Relaxed structures from a DFT study of gaseous PMe2(iPr); name: isopropyldimethylphosphine

They can include metastable forms and fragments. An ion may have rearranged or come apart. Learned potentials proposed many of the starting structures.

The neutral form of PMe2(iPr) (5 C, 13 H and 1 P atoms, singlet), relaxed in ωB97X-D3(BJ):
19
pbc="F F F"
P -0.51 -0.888 0.466
C 0.478 -0.706 2.008
H 0.66 0.35 2.265
H -0.067 -1.183 2.838
H 1.444 -1.223 1.909
C -1.96 0.137 0.95
H -1.668 1.155 1.255
H -2.678 0.203 0.119
H -2.475 -0.35 1.792
C -0.422 0.529 -1.926
C 0.383 0.3 -0.644
C 1.782 -0.232 -0.967
H 0.116 1.207 -2.609
H -0.588 -0.423 -2.459
H -1.407 0.976 -1.722
H 0.479 1.259 -0.104
H 1.722 -1.22 -1.453
H 2.309 0.449 -1.655
H 2.403 -0.338 -0.064

The cation of PMe2(iPr) (5 C, 13 H and 1 P atoms, charge +1, doublet), relaxed in ωB97X-D3(BJ):
19
pbc="F F F"
P 0.377 0.532 -0.816
C 1.839 -0.5 -0.762
H 2.373 -0.429 -1.72
H 1.536 -1.548 -0.594
H 2.503 -0.177 0.052
C -0.625 0.182 -2.258
H -1.525 0.813 -2.249
H -0.919 -0.881 -2.249
H -0.044 0.383 -3.17
C -1.257 -0.818 0.919
C -0.566 0.546 0.728
C 0.329 0.939 1.909
H -1.857 -0.775 1.841
H -0.524 -1.63 1.039
H -1.937 -1.068 0.092
H -1.334 1.323 0.569
H -0.291 1.031 2.813
H 0.831 1.905 1.747
H 1.092 0.172 2.109

The neutral form of PMe(iPr) (4 C, 10 H and 1 P atoms, doublet), relaxed in ωB97X-D3(BJ):
15
pbc="F F F"
P -0.823 -1.162 -0.663
C 0.597 -1.399 -1.806
H 0.365 -2.205 -2.518
H 1.514 -1.668 -1.255
H 0.804 -0.484 -2.386
C 0.334 1.346 -0.063
C -0.063 0.004 0.565
C -1.031 0.201 1.736
H 1.09 1.227 -0.853
H 0.754 2.022 0.701
H -0.544 1.845 -0.506
H 0.852 -0.493 0.939
H -0.587 0.849 2.51
H -1.298 -0.759 2.206
H -1.965 0.676 1.394

The cation of PMe(iPr) (4 C, 10 H and 1 P atoms, charge +1, singlet), relaxed in ωB97X-D3(BJ):
15
pbc="F F F"
P -0.296 -1.126 -0.461
C -0.407 -0.52 -2.157
H -1.328 -0.877 -2.64
H -0.291 0.567 -2.271
H 0.441 -1.016 -2.669
C 1.24 -0.119 1.706
C 0.518 0.216 0.41
C -0.964 0.626 0.542
H 1.361 0.789 2.316
H 0.686 -0.863 2.299
H 2.24 -0.523 1.495
H 1.063 0.906 -0.245
H -1.309 0.649 1.585
H -1.252 1.499 -0.056
H -1.703 -0.207 0.147

The anion of PMe(iPr) (4 C, 10 H and 1 P atoms, charge -1, singlet), relaxed in ωB97X-D3(BJ):
15
pbc="F F F"
P -0.88 -1.169 -0.691
C 0.623 -1.418 -1.794
H 0.373 -2.192 -2.541
H 1.508 -1.78 -1.235
H 0.932 -0.517 -2.359
C 0.317 1.367 -0.047
C -0.08 0.009 0.545
C -1.027 0.215 1.73
H 1.003 1.248 -0.901
H 0.817 2.021 0.699
H -0.582 1.888 -0.422
H 0.844 -0.471 0.93
H -0.608 0.908 2.486
H -1.254 -0.746 2.221
H -1.986 0.638 1.378
